Relaxed structures: Fm-3m TiN(100) on Pnnm OsAs2(101)

4 cells of TiN(100) on 1 of OsAs2(101), with [01-1] along [010]; the film is strained by +3.6% and +3.5% in the plane and −1.2% along its normal. The learned potential PET-MAD placed the film on the substrate, for up to three pairs of terminations. DFT then relaxed up to 6 Å on each side of the interface, with the rest of the substrate held and the rest of the film rigid, and the same atoms of each slab alone.

The interface (36 As, 24 N, 18 Os and 24 Ti atoms), relaxed in r2SCAN+rVV10:
102
Lattice="6.1967 0 0 0 6.2004 0 0 0 48" pbc="T T F"
As 0.846 1.77 6.858
As 2.245 4.871 6.851
Os 3.012 2.647 7.345
Os 0.082 5.747 7.345
As 3.945 0.378 7.458
As 5.348 3.477 7.46
As 0.824 0.281 9.465
As 2.271 3.384 9.466
Os 3.107 1.085 9.897
Os 6.185 4.184 9.898
As 5.355 1.913 10.316
As 3.938 5.016 10.315
As 2.269 1.863 12.079
As 0.829 4.963 12.079
Os 0 2.668 12.529
Os 3.098 5.769 12.529
As 5.368 0.374 12.98
As 3.927 3.474 12.98
As 2.269 0.385 14.721
As 0.829 3.485 14.721
Os 0 1.19 15.171
Os 3.098 4.29 15.171
As 3.927 1.996 15.622
As 5.368 5.096 15.622
As 0.829 2.007 17.363
As 2.269 5.107 17.363
Os 3.098 2.812 17.814
Os 0 5.913 17.814
As 3.927 0.518 18.264
As 5.368 3.618 18.264
As 0.829 0.529 20.005
As 2.269 3.629 20.005
Os 3.098 1.334 20.456
Os 0 4.434 20.456
As 5.368 2.14 20.906
As 3.927 5.24 20.906
As 2.269 2.151 22.647
As 0.829 5.251 22.647
Os 0 2.956 23.098
Os 3.098 6.056 23.098
As 5.368 0.662 23.548
As 3.927 3.762 23.548
As 2.276 0.678 25.272
As 0.844 3.755 25.259
Os 0.037 1.504 25.714
Os 3.063 4.59 25.77
As 3.942 2.287 26.193
As 5.38 5.338 26.186
As 0.965 2.286 27.922
As 2.328 5.388 27.992
As 5.533 4.068 28.29
Os 3.237 3.157 28.423
Os 0.161 0.142 28.758
As 3.971 0.801 28.846
N 3.458 0.368 30.671
N 3.44 3.448 30.665
N 0.372 0.365 30.789
Ti 1.834 1.988 30.753
Ti 5.12 2.063 30.849
N 0.411 3.465 30.786
Ti 1.854 4.907 30.78
Ti 5.094 4.915 30.814
Ti 0.393 0.364 32.831
Ti 3.475 0.357 32.823
N 1.933 1.917 32.782
N 5.021 1.913 32.813
N 1.932 5.013 32.786
N 5.024 5.019 32.816
Ti 0.382 3.473 32.873
Ti 3.461 3.461 32.859
N 0.382 0.362 34.896
N 3.476 0.365 34.902
Ti 1.949 1.921 34.896
Ti 5.001 1.924 34.889
N 0.381 3.461 34.941
N 3.473 3.464 34.916
Ti 1.953 5.007 34.886
Ti 5.005 5.006 34.895
Ti 0.378 0.364 36.995
Ti 3.476 0.364 36.995
N 1.931 1.914 36.974
N 5.029 1.914 36.974
Ti 0.378 3.464 36.995
Ti 3.476 3.464 36.995
N 1.931 5.014 36.974
N 5.029 5.014 36.974
N 0.382 0.363 39.076
N 3.48 0.363 39.076
Ti 1.93 1.913 39.056
Ti 5.028 1.913 39.056
N 0.382 3.463 39.076
N 3.48 3.463 39.076
Ti 1.93 5.013 39.056
Ti 5.028 5.013 39.056
Ti 0.382 0.362 41.024
Ti 3.48 0.362 41.024
Ti 0.382 3.462 41.024
Ti 3.48 3.462 41.024
N 1.934 1.914 41.174
N 5.032 1.914 41.174
N 1.934 5.015 41.174
N 5.032 5.015 41.174

The strained slab of Fm-3m TiN(100) alone (24 N and 24 Ti atoms), relaxed in r2SCAN+rVV10:
48
Lattice="6.1967 0 0 0 6.2004 0 0 0 24" pbc="T T F"
N 0.364 0.35 6.766
N 3.462 0.35 6.766
N 0.364 3.45 6.766
N 3.462 3.45 6.766
Ti 1.913 1.899 6.911
Ti 5.011 1.9 6.911
Ti 1.912 4.999 6.911
Ti 5.01 5 6.911
Ti 0.362 0.35 8.891
Ti 3.462 0.35 8.891
N 1.912 1.9 8.861
N 5.011 1.9 8.861
Ti 0.363 3.45 8.892
Ti 3.462 3.45 8.891
N 1.913 5 8.861
N 5.011 5 8.861
Ti 1.913 1.9 10.942
Ti 5.011 1.9 10.942
Ti 1.912 5 10.942
Ti 5.01 5 10.942
N 0.363 0.35 10.978
N 3.462 0.35 10.978
N 3.462 3.45 10.978
N 0.364 3.45 10.979
N 1.914 1.9 13.031
N 5.013 1.9 13.031
N 1.914 5 13.031
N 5.013 5 13.031
Ti 0.361 0.35 13.053
Ti 3.46 0.35 13.053
Ti 0.361 3.451 13.053
Ti 3.46 3.451 13.053
N 0.365 0.349 15.134
N 3.464 0.349 15.134
Ti 1.913 1.899 15.114
Ti 5.011 1.899 15.114
N 0.365 3.45 15.134
N 3.464 3.45 15.134
Ti 1.913 4.999 15.114
Ti 5.011 4.999 15.114
Ti 0.365 0.348 17.082
Ti 3.464 0.348 17.082
Ti 0.365 3.449 17.082
Ti 3.464 3.449 17.082
N 1.917 1.901 17.232
N 5.016 1.901 17.232
N 1.917 5.001 17.232
N 5.016 5.001 17.232
